Relaxed surfaces of ON2Ti6 (Pnnm)

Miller indices refer to the conventional cell with roughly a = 4.8 Å, b = 5.1 Å, c = 9.0 Å. A slab's termination, or an adsorbate's site, needn't be the most stable one. Unless it was free, the lattice is the bulk crystal's, which may come from another functional.

A (113) slab (20 N, 10 O and 60 Ti atoms), relaxed in r2SCAN with the first 36 atoms held:
90
Lattice="6.9878 0 0 3.1404 13.8197 0 0 0 25.1756" pbc="T T F"
Ti 6.788 7.461 10.548
Ti 3.414 2.834 10.575
Ti 3.179 12.038 10.564
Ti 5.013 0.39 10.686
Ti 1.434 4.991 10.682
Ti 4.81 9.607 10.693
O 0.118 0.292 10.771
Ti 5.554 4.797 10.849
N 3.494 4.895 10.766
N 6.87 9.509 10.775
Ti 2.21 0.194 10.855
Ti 8.93 9.413 10.859
Ti 7.185 2.366 10.977
Ti 3.576 6.944 10.993
Ti 6.95 11.57 10.967
N 3.612 1.276 11.914
O 6.988 5.879 11.909
N 3.376 10.481 11.905
Ti 3.412 4.814 12.826
Ti 6.79 9.391 12.842
Ti 7.026 0.187 12.852
N 7.106 2.248 13.044
Ti 5.046 2.344 12.96
Ti 8.422 6.96 12.97
O 6.87 11.465 13.048
Ti 4.778 11.563 12.964
Ti 2.178 2.15 13.126
Ti 5.554 6.766 13.137
N 3.494 6.862 13.053
Ti 8.962 11.367 13.133
Ti 3.573 8.923 13.244
Ti 7.188 4.297 13.271
Ti 6.95 13.539 13.255
O 3.612 3.232 14.187
N 6.988 7.834 14.182
N 3.376 12.449 14.191
N 7 1.999 7.62
O 6.766 11.181 7.572
N 3.412 6.595 7.698
O 3.451 2.908 8.325
N 6.832 7.535 8.341
Ti 6.751 5.518 8.423
N 3.219 12.132 8.353
Ti 8.141 12.223 8.447
Ti 3.376 0.877 8.481
Ti 1.376 3.013 8.481
Ti 4.802 7.658 8.457
Ti 3.135 10.162 8.463
Ti 0.183 0.376 8.641
Ti 5.565 2.803 8.627
Ti 1.907 7.402 8.644
Ti 5.305 12.004 8.608
Ti 3.562 4.972 8.662
Ti 6.941 9.593 8.673
N 6.967 3.907 9.629
O 3.357 8.503 9.64
N 6.731 13.098 9.631
Ti 7.02 2.163 15.115
Ti 3.409 6.747 15.131
Ti 6.789 11.359 15.148
Ti 8.398 8.922 15.246
N 7.103 4.207 15.321
Ti 5.053 4.321 15.264
O 3.491 8.814 15.325
N 6.867 13.413 15.317
Ti 4.814 13.521 15.252
Ti 2.165 4.137 15.422
Ti 5.573 8.729 15.42
Ti 8.92 13.339 15.419
Ti 3.799 1.671 15.547
Ti 7.167 6.292 15.547
Ti 3.553 10.913 15.544
O 0.239 0.602 16.467
N 3.621 5.2 16.46
N 6.995 9.812 16.464
Ti 7.017 4.133 17.335
Ti 6.766 13.385 17.345
Ti 1.726 1.684 17.41
Ti 5.076 6.274 17.408
Ti 3.384 8.78 17.368
Ti 8.459 10.878 17.43
Ti 5.745 1.499 17.557
Ti 2.173 6.072 17.554
Ti 5.534 10.662 17.582
Ti 3.81 3.64 17.71
Ti 7.211 8.266 17.69
Ti 3.588 12.821 17.703
N 3.733 1.605 17.783
O 7.117 6.21 17.823
N 3.503 10.815 17.788

A (113) slab (20 N, 10 O and 60 Ti atoms), relaxed in r2SCAN with the first 27 atoms held:
90
Lattice="6.9878 0 0 3.1404 13.8197 0 0 0 26.0965" pbc="T T F"
Ti 7.185 2.366 10.977
Ti 3.576 6.944 10.993
Ti 6.95 11.57 10.967
N 3.612 1.276 11.914
O 6.988 5.879 11.909
N 3.376 10.481 11.905
Ti 3.412 4.814 12.826
Ti 6.79 9.391 12.842
Ti 7.026 0.187 12.852
N 7.106 2.248 13.044
Ti 5.046 2.344 12.96
Ti 8.422 6.96 12.97
O 6.87 11.465 13.048
Ti 4.778 11.563 12.964
Ti 2.178 2.15 13.126
Ti 5.554 6.766 13.137
N 3.494 6.862 13.053
Ti 8.962 11.367 13.133
Ti 3.573 8.923 13.244
Ti 7.188 4.297 13.271
Ti 6.95 13.539 13.255
O 3.612 3.232 14.187
N 6.988 7.834 14.182
N 3.376 12.449 14.191
Ti 7.024 2.167 15.103
Ti 3.414 6.744 15.119
Ti 6.79 11.36 15.13
O 6.771 11.145 7.583
N 7.021 1.997 7.651
O 3.45 2.947 8.295
N 6.855 7.517 8.327
N 3.234 12.097 8.33
Ti 1.377 3.099 8.401
Ti 6.769 5.519 8.394
Ti 3.163 10.095 8.434
Ti 3.323 0.896 8.491
Ti 4.832 7.601 8.54
Ti 8.158 12.193 8.463
Ti 0.204 0.341 8.608
Ti 5.551 2.818 8.613
Ti 5.315 11.995 8.594
Ti 1.884 7.411 8.699
Ti 6.931 9.552 8.683
Ti 3.583 5.019 8.752
N 6.966 3.911 9.616
N 6.732 13.096 9.612
O 3.361 8.497 9.651
Ti 3.192 12.005 10.535
Ti 3.426 2.803 10.563
Ti 6.792 7.458 10.554
O 0.129 0.294 10.703
Ti 5.029 0.379 10.659
Ti 1.431 4.984 10.672
Ti 4.82 9.608 10.668
Ti 5.546 4.792 10.838
N 3.486 4.897 10.757
Ti 8.916 9.429 10.841
N 6.866 9.514 10.764
Ti 2.199 0.182 10.867
Ti 8.402 8.929 15.237
Ti 4.817 13.522 15.241
N 7.112 4.217 15.344
Ti 5.056 4.322 15.261
N 6.871 13.412 15.31
Ti 2.177 4.134 15.425
Ti 5.567 8.722 15.435
O 3.484 8.816 15.361
Ti 8.924 13.335 15.415
Ti 3.805 1.663 15.536
Ti 7.177 6.312 15.542
Ti 3.564 10.915 15.56
O 0.244 0.605 16.451
N 3.635 5.202 16.488
N 7.002 9.827 16.463
Ti 6.768 13.377 17.336
Ti 1.728 1.68 17.4
Ti 7.014 4.1 17.353
Ti 3.406 8.805 17.449
Ti 8.462 10.912 17.419
Ti 5.046 6.314 17.479
Ti 5.753 1.489 17.55
Ti 5.546 10.699 17.579
Ti 3.828 3.591 17.706
Ti 2.224 6.028 17.672
Ti 7.252 8.27 17.653
Ti 3.593 12.837 17.698
N 3.739 1.588 17.781
O 7.145 6.184 17.807
N 3.513 10.852 17.791
N 3.56 7.148 18.413

A (110) slab (24 N, 12 O and 72 Ti atoms), relaxed in r2SCAN with the first 42 atoms held:
108
Lattice="9.0135 0 0 0 13.9757 0 0 0 25.2082" pbc="T T F"
Ti 0 3.34 10.842
Ti 0 10.328 10.842
Ti 2.998 3.338 10.874
Ti 6.016 3.338 10.874
Ti 2.998 10.326 10.874
Ti 6.016 10.326 10.874
Ti 0 6.552 11.524
Ti 2.998 6.555 11.491
Ti 6.016 6.555 11.491
Ti 0 13.54 11.524
Ti 2.998 13.543 11.491
Ti 6.016 13.543 11.491
Ti 1.509 1.706 12.801
Ti 4.507 1.739 12.8
Ti 7.504 1.706 12.801
Ti 1.509 8.694 12.801
Ti 4.507 8.727 12.8
Ti 7.504 8.694 12.801
O 0 3.14 12.929
N 2.999 3.14 12.929
N 6.015 3.14 12.929
N 1.508 6.634 12.929
O 4.507 6.634 12.929
N 7.505 6.634 12.929
O 0 10.128 12.929
N 2.999 10.128 12.929
N 6.015 10.128 12.929
N 1.508 13.622 12.929
O 4.507 13.622 12.929
N 7.505 13.622 12.929
Ti 4.507 4.542 13.058
Ti 1.509 4.574 13.057
Ti 7.504 4.574 13.057
Ti 4.507 11.53 13.058
Ti 1.509 11.562 13.057
Ti 7.504 11.562 13.057
Ti 0 6.716 14.334
Ti 0 13.704 14.334
Ti 2.998 6.714 14.366
Ti 6.016 6.714 14.366
Ti 2.998 13.702 14.366
Ti 6.016 13.702 14.366
Ti 0 0.033 7.533
Ti 2.978 0.017 7.553
Ti 6.035 0.017 7.553
Ti 0 3.001 8.079
Ti 2.973 3.022 8.078
Ti 6.041 3.022 8.078
Ti 2.98 10.317 8.101
Ti 6.033 10.317 8.101
Ti 0 10.355 8.094
Ti 1.52 5.332 9.334
Ti 7.494 5.332 9.334
Ti 4.507 5.354 9.335
O 0 6.751 9.322
N 3.007 6.756 9.325
N 6.007 6.756 9.325
N 1.502 3.254 9.406
O 4.507 3.25 9.395
N 7.511 3.254 9.406
N 1.499 10.273 9.412
O 4.507 10.294 9.408
N 7.514 10.273 9.412
Ti 1.506 12.344 9.372
Ti 7.507 12.344 9.372
Ti 4.507 12.367 9.361
Ti 4.507 8.138 9.48
Ti 1.524 8.156 9.486
Ti 7.489 8.156 9.486
O 0 13.761 9.52
N 2.998 13.764 9.5
N 6.015 13.764 9.5
Ti 4.507 1.186 9.645
Ti 1.507 1.203 9.669
Ti 7.507 1.203 9.669
Ti 0 2.971 15.019
Ti 2.999 2.981 14.998
Ti 6.014 2.981 14.998
Ti 0 9.991 15.018
Ti 3.028 9.986 14.979
Ti 5.985 9.986 14.979
Ti 1.508 12.015 16.188
Ti 4.507 12.043 16.219
Ti 7.506 12.015 16.188
Ti 1.509 8.052 16.327
Ti 7.505 8.052 16.327
N 1.541 10.03 16.341
N 7.472 10.03 16.341
N 1.496 3.025 16.415
O 4.507 3.014 16.427
N 7.518 3.025 16.415
Ti 1.525 5.202 16.37
Ti 4.507 5.226 16.383
Ti 7.488 5.202 16.37
Ti 4.507 8.015 16.353
O 4.507 10.025 16.386
Ti 1.523 0.882 16.501
Ti 4.507 0.855 16.507
Ti 7.49 0.882 16.501
N 3.007 6.65 16.537
N 6.006 6.65 16.537
O 0 6.653 16.545
O 0 13.367 16.533
N 3.007 13.364 16.515
N 6.006 13.364 16.515
Ti 0 3.077 17.715
Ti 2.973 3.083 17.706
Ti 6.04 3.083 17.706

A (103) slab (20 N, 10 O and 60 Ti atoms), relaxed in r2SCAN:
90
Lattice="5.0238 0 0 0 17.1338 0 0 0 26.353" pbc="T T F"
Ti 4.092 1.373 7.605
Ti 3.439 4.191 7.588
Ti 4.073 7.009 7.625
Ti 3.443 9.94 7.605
Ti 4.097 12.758 7.588
Ti 3.463 15.576 7.625
O 2.468 0.219 7.985
N 0.051 3.09 7.991
N 2.45 5.942 7.988
O 0.044 8.786 7.985
N 2.461 11.657 7.991
N 0.062 14.509 7.988
Ti 1.633 2.034 8.747
Ti 0.865 4.892 8.729
Ti 0.879 10.601 8.747
Ti 1.647 13.459 8.729
Ti 1.643 7.728 8.757
Ti 0.869 16.295 8.757
Ti 3.451 0.133 9.948
Ti 4.09 2.971 9.945
Ti 4.084 8.7 9.948
Ti 3.445 11.538 9.945
Ti 3.406 5.846 9.958
Ti 4.13 14.413 9.958
N 2.497 1.874 10.622
O 0.012 4.728 10.622
N 2.489 7.589 10.633
N 0.015 10.441 10.622
O 2.5 13.295 10.622
N 0.023 16.156 10.633
Ti 0.935 0.75 11.312
Ti 1.606 3.591 11.33
Ti 0.916 6.468 11.317
Ti 1.577 9.317 11.312
Ti 0.906 12.158 11.33
Ti 1.596 15.035 11.317
Ti 3.429 1.757 12.467
Ti 4.08 4.601 12.482
Ti 3.455 7.445 12.467
Ti 4.106 10.324 12.467
Ti 3.455 13.168 12.482
Ti 4.081 16.012 12.467
O 0 0.611 13.177
N 2.514 3.471 13.18
N 0.002 6.318 13.173
O 2.512 9.178 13.177
N 5.022 12.038 13.18
N 2.51 14.885 13.173
Ti 0.943 2.343 13.886
Ti 1.568 5.188 13.871
Ti 0.918 8.031 13.886
Ti 1.569 10.91 13.886
Ti 0.943 13.755 13.871
Ti 1.594 16.598 13.886
Ti 4.088 0.472 15.041
Ti 3.427 3.321 15.036
Ti 4.118 6.198 15.023
Ti 3.447 9.039 15.041
Ti 4.108 11.888 15.036
Ti 3.418 14.765 15.023
N 5.001 2.199 15.72
O 2.524 5.061 15.731
N 5.009 7.914 15.731
N 2.535 10.766 15.72
O 5.012 13.628 15.731
N 2.527 16.481 15.731
Ti 1.572 1.089 16.405
Ti 0.894 3.942 16.395
Ti 1.579 6.818 16.408
Ti 0.939 9.656 16.405
Ti 1.618 12.509 16.395
Ti 0.933 15.385 16.408
Ti 4.155 2.061 17.596
Ti 3.377 4.897 17.624
Ti 4.145 7.754 17.607
Ti 3.381 10.628 17.596
Ti 4.159 13.464 17.624
Ti 3.391 16.321 17.607
O 2.556 1.003 18.368
N 4.962 3.847 18.365
N 2.563 6.699 18.362
O 4.98 9.57 18.368
N 2.574 12.414 18.365
N 4.973 15.266 18.362
Ti 1.561 2.78 18.728
Ti 1.58 8.415 18.748
Ti 0.951 11.346 18.728
Ti 0.931 16.982 18.748
Ti 0.927 5.598 18.765
Ti 1.585 14.165 18.765

A (001) slab (8 N, 4 O and 24 Ti atoms), relaxed in r2SCAN with the first 18 atoms held:
36
Lattice="4.8571 0 0 0 5.0238 0 0 0 31.2188" pbc="T T F"
Ti 3.768 0.942 11.858
N 2.429 2.512 11.857
Ti 1.089 4.082 11.858
N 0 0 13.347
Ti 1.34 1.57 13.346
Ti 3.517 3.454 13.346
Ti 3.79 0.918 14.855
O 2.429 2.512 14.855
Ti 1.067 4.106 14.855
N 0 0 16.363
Ti 1.34 1.57 16.365
Ti 3.517 3.454 16.365
Ti 3.768 0.942 17.853
N 2.429 2.512 17.854
Ti 1.089 4.082 17.853
O 0 0 19.362
Ti 1.361 1.594 19.362
Ti 3.496 3.43 19.362
N 0 0 7.401
Ti 1.243 1.441 7.453
Ti 3.615 3.583 7.453
N 2.429 2.512 8.742
Ti 3.753 0.949 8.854
Ti 1.104 4.075 8.854
Ti 1.361 1.588 10.335
Ti 3.496 3.436 10.335
O 0 0 10.364
Ti 3.777 0.964 20.895
N 2.429 2.512 20.85
Ti 1.08 4.06 20.895
N 0 0 22.435
Ti 1.355 1.565 22.37
Ti 3.502 3.459 22.37
Ti 3.709 1.057 23.726
Ti 1.148 3.967 23.726
O 2.429 2.512 23.866

A (011) slab (12 N, 6 O and 36 Ti atoms), relaxed in r2SCAN with the first 18 atoms held:
54
Lattice="4.8571 0 0 0 10.319 0 0 0 26.5602" pbc="T T F"
Ti 1.089 3.115 11.738
Ti 1.34 8.274 11.738
O 0 4.892 11.826
O 2.429 10.051 11.826
Ti 3.517 1.509 11.914
Ti 3.768 6.669 11.914
Ti 1.067 0.508 13.219
Ti 1.361 5.668 13.219
N 0 2.272 13.286
N 2.429 7.432 13.286
Ti 3.768 4.032 13.384
Ti 3.517 9.192 13.384
Ti 1.34 3.038 14.657
Ti 1.089 8.197 14.657
Ti 3.79 1.402 14.822
N 2.429 4.797 14.755
Ti 3.496 6.561 14.822
N 0 9.957 14.755
Ti 1.125 0.778 7.518
O 0.018 2.377 7.482
Ti 1.304 5.937 7.518
O 2.41 7.536 7.482
Ti 3.797 3.976 7.595
Ti 3.489 9.136 7.595
N 2.457 4.942 8.808
N 4.829 10.102 8.808
Ti 3.669 1.529 8.93
Ti 1.309 3.217 8.87
Ti 3.617 6.689 8.93
Ti 1.119 8.377 8.87
Ti 1.253 0.599 10.301
Ti 1.176 5.758 10.301
N 2.411 2.329 10.372
Ti 3.517 4.086 10.404
N 0.017 7.488 10.372
Ti 3.768 9.245 10.404
Ti 1.325 0.423 16.152
O 2.458 2.191 16.214
Ti 1.104 5.583 16.152
O 4.828 7.351 16.214
Ti 3.601 3.955 16.257
Ti 3.685 9.114 16.257
Ti 3.561 1.292 17.726
Ti 1.205 3.043 17.661
Ti 3.725 6.451 17.726
Ti 1.223 8.202 17.661
N 0.041 4.746 17.774
N 2.387 9.905 17.774
Ti 1.067 0.579 19.045
N 0.01 2.171 19.028
Ti 1.362 5.738 19.045
N 2.419 7.331 19.028
Ti 3.78 3.765 19.092
Ti 3.505 8.924 19.092

A (013) slab (16 N, 8 O and 48 Ti atoms), relaxed in r2SCAN:
72
Lattice="4.8571 0 0 0 17.561 0 0 0 24.0721" pbc="T T F"
Ti 3.947 0.364 7.653
Ti 3.365 3.234 7.664
Ti 3.899 6.257 7.678
Ti 3.338 9.145 7.653
Ti 3.921 12.014 7.664
Ti 3.387 15.038 7.678
N 2.381 1.507 8.071
O 0.041 4.452 8.071
N 2.346 7.365 8.067
N 0.048 10.287 8.071
O 2.387 13.233 8.071
N 0.082 16.145 8.067
Ti 0.91 2.652 8.898
Ti 1.522 5.596 8.912
Ti 0.878 8.504 8.882
Ti 1.518 11.433 8.898
Ti 0.906 14.377 8.912
Ti 1.55 17.284 8.882
Ti 3.391 1.607 10.022
Ti 3.882 4.519 10.015
Ti 3.355 7.439 10.028
Ti 3.895 10.387 10.022
Ti 3.403 13.299 10.015
Ti 3.931 16.22 10.028
N 4.857 2.798 10.749
N 2.429 11.579 10.749
N 2.414 5.719 10.758
O 4.852 8.652 10.756
N 0.014 14.5 10.758
O 2.434 17.433 10.756
Ti 0.965 1.117 11.498
Ti 1.435 4.029 11.478
Ti 0.965 6.943 11.494
Ti 1.464 9.898 11.498
Ti 0.994 12.81 11.478
Ti 1.464 15.723 11.494
Ti 3.892 2.88 12.574
Ti 3.394 5.835 12.578
Ti 3.863 8.748 12.594
Ti 3.393 11.66 12.574
Ti 3.892 14.615 12.578
Ti 3.422 17.528 12.594
N 0.001 1.199 13.323
O 2.423 4.125 13.316
N 4.843 7.058 13.314
N 2.428 9.979 13.323
O 0.005 12.906 13.316
N 2.443 15.838 13.314
Ti 1.466 2.39 14.05
Ti 0.927 5.338 14.044
Ti 0.962 11.171 14.05
Ti 1.502 14.118 14.044
Ti 1.454 8.259 14.057
Ti 0.975 17.039 14.057
Ti 3.947 1.345 15.174
Ti 3.307 4.274 15.19
Ti 3.951 7.181 15.16
Ti 3.339 10.125 15.174
Ti 3.979 13.054 15.19
Ti 3.335 15.962 15.16
N 2.476 2.49 16.001
N 4.775 5.413 16.005
O 2.47 8.325 16.001
N 4.809 11.27 16.001
N 2.511 14.193 16.005
O 4.816 17.105 16.001
Ti 1.492 0.763 16.408
Ti 0.91 3.633 16.419
Ti 1.471 6.52 16.394
Ti 0.937 9.544 16.408
Ti 1.519 12.413 16.419
Ti 0.958 15.301 16.394

A (112) slab (16 N, 8 O and 48 Ti atoms), relaxed in r2SCAN with the first 28 atoms held:
72
Lattice="6.9878 0 0 -0.2357 11.4025 0 0 0 25.6177" pbc="T T F"
O 0.236 2.847 10.81
O 0.118 8.549 10.81
Ti 2.21 8.47 10.912
Ti 0.038 6.475 11.022
Ti 3.809 6.097 11.51
Ti 1.67 4.119 11.633
N 3.73 4.04 11.734
N 3.612 9.741 11.734
Ti 5.79 3.962 11.835
Ti 3.648 1.987 11.921
Ti 0.435 1.569 12.46
Ti 5.046 10.997 12.545
N 0.236 5.218 12.647
N 0.118 10.919 12.647
Ti 2.178 10.84 12.747
Ti 0.038 8.861 12.871
Ti 3.809 8.483 13.358
Ti 1.637 6.489 13.468
O 3.847 0.709 13.57
O 3.73 6.41 13.57
Ti 5.822 6.331 13.672
Ti 3.65 4.337 13.782
Ti 0.433 3.959 14.27
Ti 5.281 1.98 14.393
N 0.354 1.901 14.494
N 0.236 7.602 14.494
Ti 2.413 1.823 14.596
Ti 0.036 11.251 14.681
Ti 0.01 1.592 7.481
Ti 3.897 1.186 7.911
O 3.482 10.6 7.853
Ti 1.437 10.771 8.094
O 3.663 5.066 8.249
Ti 5.544 10.607 8.268
Ti 3.388 8.649 8.407
N 0.096 6.135 8.819
Ti 0.239 8.209 8.791
Ti 5.015 6.3 8.855
N 0.222 0.447 9.03
Ti 2.174 6.078 9.088
Ti 0.012 4.151 9.267
Ti 3.813 3.772 9.692
Ti 1.674 1.722 9.795
N 3.719 1.713 9.833
N 3.602 7.341 9.894
Ti 5.771 1.57 9.997
Ti 3.424 10.991 10.103
Ti 0.21 10.609 10.603
Ti 5.018 8.621 10.71
Ti 3.817 10.849 15.207
Ti 1.674 8.86 15.309
N 3.862 3.096 15.424
N 3.733 8.774 15.407
Ti 5.793 8.694 15.53
Ti 3.647 6.726 15.645
Ti 0.423 6.322 16.132
Ti 5.281 4.372 16.206
O 0.245 10.002 16.302
O 0.376 4.263 16.391
Ti 2.46 4.277 16.356
Ti 0.303 2.229 16.554
Ti 4.079 1.751 16.895
Ti 1.717 11.267 17.069
Ti 5.785 11.03 17.335
N 3.925 5.395 17.36
Ti 3.608 9.095 17.42
N 3.76 11.19 17.42
N 0.422 0.823 17.837
Ti 5.363 6.792 17.874
Ti 0.498 8.674 17.86
Ti 2.403 6.554 18.096
N 0.412 6.811 18.217

A (102) slab (16 N, 8 O and 48 Ti atoms), relaxed in r2SCAN with the first 28 atoms held:
72
Lattice="5.0238 0 0 0 13.2517 0 0 0 28.0855" pbc="T T F"
N 2.512 13.016 11.566
Ti 4.106 8.414 11.745
Ti 1.594 1.572 11.945
N 0 10.222 12.125
Ti 3.454 5.591 12.306
Ti 0.942 12.033 12.476
O 2.512 7.416 12.671
Ti 4.082 2.799 12.866
Ti 1.57 9.24 13.037
N 0 4.61 13.218
Ti 3.43 0.008 13.397
Ti 0.918 6.418 13.597
N 2.512 1.816 13.777
Ti 4.082 10.437 13.957
Ti 1.57 3.627 14.128
O 0 12.261 14.323
Ti 3.454 7.644 14.518
Ti 0.942 0.834 14.689
N 2.512 9.455 14.869
Ti 4.106 4.853 15.049
Ti 1.594 11.263 15.249
N 0 6.661 15.429
Ti 3.454 2.031 15.609
Ti 0.942 8.472 15.78
O 2.512 3.855 15.975
Ti 4.082 12.49 16.17
Ti 1.57 5.68 16.341
N 0 1.049 16.521
Ti 4.071 4.277 7.646
O 0.178 5.952 7.747
Ti 3.461 1.47 8.14
N 2.465 3.244 8.201
Ti 0.799 7.85 8.179
N 0.076 0.457 8.741
Ti 1.62 5.066 8.733
Ti 4.144 11.942 8.665
Ti 0.874 2.355 9.129
Ti 3.319 9.137 9.175
O 2.482 10.98 9.302
Ti 4.033 6.277 9.52
Ti 1.656 12.829 9.701
N 4.948 8.156 9.889
Ti 3.428 3.516 10.154
Ti 0.845 10.032 10.196
N 2.496 5.37 10.532
Ti 4.1 0.71 10.687
Ti 1.518 7.194 10.797
O 0.025 2.554 11.025
Ti 3.441 11.192 11.234
Ti 0.925 4.385 11.394
Ti 3.422 9.711 16.685
Ti 0.911 2.865 16.859
N 2.536 11.517 17.072
Ti 4.048 6.862 17.27
Ti 1.582 0.087 17.415
O 4.998 8.712 17.565
Ti 3.378 4.032 17.932
Ti 0.954 10.563 17.961
N 2.461 5.913 18.214
Ti 4.177 1.256 18.383
Ti 1.541 7.766 18.563
N 4.983 3.1 18.81
Ti 0.83 4.904 18.932
Ti 3.404 11.723 18.948
O 2.578 0.375 19.357
Ti 1.602 2.186 19.419
Ti 4.108 9.035 19.356
Ti 3.365 6.266 19.938
N 4.984 10.829 19.899
Ti 0.953 12.557 19.956
N 2.659 8.088 20.286
Ti 1.556 9.727 20.506

A (111) slab (16 N, 8 O and 48 Ti atoms), relaxed in r2SCAN with the first 26 atoms held:
72
Lattice="6.9878 0 0 3.3761 9.6662 0 0 0 27.4669" pbc="T T F"
N 7.224 8.678 11.432
Ti 3.648 5.374 11.659
Ti 5.249 0.465 11.856
O 0.354 0.418 11.977
Ti 2.446 0.371 12.097
Ti 7.423 5.128 12.294
N 3.847 1.824 12.521
Ti 3.65 8.158 12.772
Ti 5.281 3.259 12.94
N 7.341 3.214 13.06
Ti 2.413 3.167 13.179
Ti 7.421 7.935 13.347
O 3.847 4.62 13.605
Ti 7.262 1.306 13.862
Ti 5.281 6.074 14.031
N 7.341 6.027 14.15
Ti 2.413 5.981 14.269
Ti 4.045 1.083 14.438
N 3.847 7.416 14.688
Ti 7.259 4.113 14.915
Ti 5.249 8.869 15.112
O 7.341 8.823 15.233
Ti 9.434 8.776 15.353
Ti 4.047 3.867 15.551
N 0.471 0.563 15.778
Ti 7.262 6.896 16.028
Ti 6.888 3.886 7.534
N 7.072 8.352 7.638
Ti 5.085 8.652 7.679
Ti 9.099 8.493 7.929
N 0.184 0.303 8.043
Ti 3.865 3.565 8.017
Ti 6.961 6.624 8.532
O 3.717 1.698 8.637
Ti 1.633 1.677 8.688
Ti 5.797 1.617 8.849
Ti 3.863 6.45 9.051
N 7.202 3.061 9.271
Ti 7.053 9.437 9.48
Ti 1.667 4.5 9.672
N 3.723 4.504 9.754
Ti 5.779 4.41 9.975
Ti 3.813 9.199 10.077
O 7.237 5.866 10.408
Ti 3.643 2.57 10.615
Ti 8.654 7.337 10.764
N 3.734 7.302 10.883
Ti 5.795 7.25 11.009
Ti 7.425 2.338 11.175
Ti 1.902 1.976 16.242
N 3.964 1.948 16.333
Ti 6.026 1.905 16.455
Ti 4.031 6.678 16.594
O 7.446 3.382 16.802
Ti 3.893 0.035 17.115
Ti 1.918 4.825 17.278
N 3.971 4.732 17.47
Ti 6.019 4.759 17.49
Ti 4.002 9.471 17.722
N 7.469 6.184 17.925
Ti 3.898 2.793 18.209
Ti 8.869 7.614 18.358
Ti 6.047 7.554 18.507
O 3.97 7.575 18.583
Ti 7.633 2.607 18.672
Ti 3.852 5.729 19.191
N 7.483 8.927 19.153
Ti 5.483 0.748 19.378
Ti 2.641 0.66 19.514
N 0.587 0.861 19.536
Ti 7.652 5.387 19.687
O 4.06 1.898 19.985

A (012) slab (16 N, 8 O and 48 Ti atoms), relaxed in r2SCAN with the first 30 atoms held:
72
Lattice="4.8571 0 0 0 13.498 0 0 0 28.5381" pbc="T T F"
Ti 1.067 0.047 11.694
N 2.429 4.602 11.752
Ti 3.768 9.188 11.813
Ti 1.34 2.907 12.232
O 0 7.479 12.307
Ti 3.517 12.052 12.382
Ti 1.089 5.77 12.801
Ti 3.79 1.413 12.92
N 2.429 10.356 12.862
Ti 1.361 8.666 13.371
N 0 13.221 13.43
Ti 3.517 4.309 13.49
Ti 1.089 11.525 13.909
O 2.429 2.6 13.984
Ti 3.768 7.173 14.059
Ti 1.34 0.891 14.479
N 0 5.477 14.539
Ti 3.496 10.032 14.597
Ti 1.067 3.787 15.049
N 2.429 8.342 15.107
Ti 3.768 12.928 15.167
Ti 1.34 6.646 15.587
Ti 3.517 2.293 15.737
O 0 11.219 15.662
N 2.429 0.598 16.216
Ti 1.089 9.51 16.156
Ti 3.79 5.153 16.274
Ti 1.361 12.405 16.726
N 0 3.463 16.784
Ti 3.517 8.049 16.845
Ti 3.74 13.195 7.593
N 0.066 11.667 7.909
Ti 3.434 2.654 8.206
N 2.382 0.96 8.321
Ti 1.004 10.006 8.356
Ti 3.907 5.581 8.729
O 0.08 3.799 8.848
Ti 1.347 12.767 8.96
Ti 3.354 8.346 9.184
N 2.39 6.59 9.402
Ti 1.024 1.995 9.457
Ti 3.707 11.251 9.532
Ti 1.492 4.814 9.953
N 4.812 9.501 9.997
Ti 3.488 0.641 10.183
Ti 0.979 7.7 10.4
Ti 3.819 3.495 10.728
O 2.409 12.37 10.672
Ti 1.31 10.635 11.1
N 0.006 1.747 11.217
Ti 3.468 6.33 11.288
Ti 1.069 1.736 17.242
O 2.435 6.33 17.305
Ti 3.722 10.916 17.45
Ti 1.394 4.57 17.789
N 4.846 9.212 17.849
Ti 3.404 0.342 18.088
Ti 1.041 7.454 18.345
N 2.37 12.071 18.526
Ti 3.906 3.273 18.594
Ti 1.271 10.297 19.009
O 4.846 1.497 19.1
Ti 3.412 6.095 19.109
Ti 0.926 13.219 19.333
Ti 3.79 8.841 19.546
N 2.515 4.298 19.681
Ti 1.503 2.58 19.818
Ti 3.439 11.578 20.137
N 4.777 7.125 20.206
Ti 0.975 5.363 20.323
O 2.513 9.876 20.678
Ti 1.32 8.299 20.884
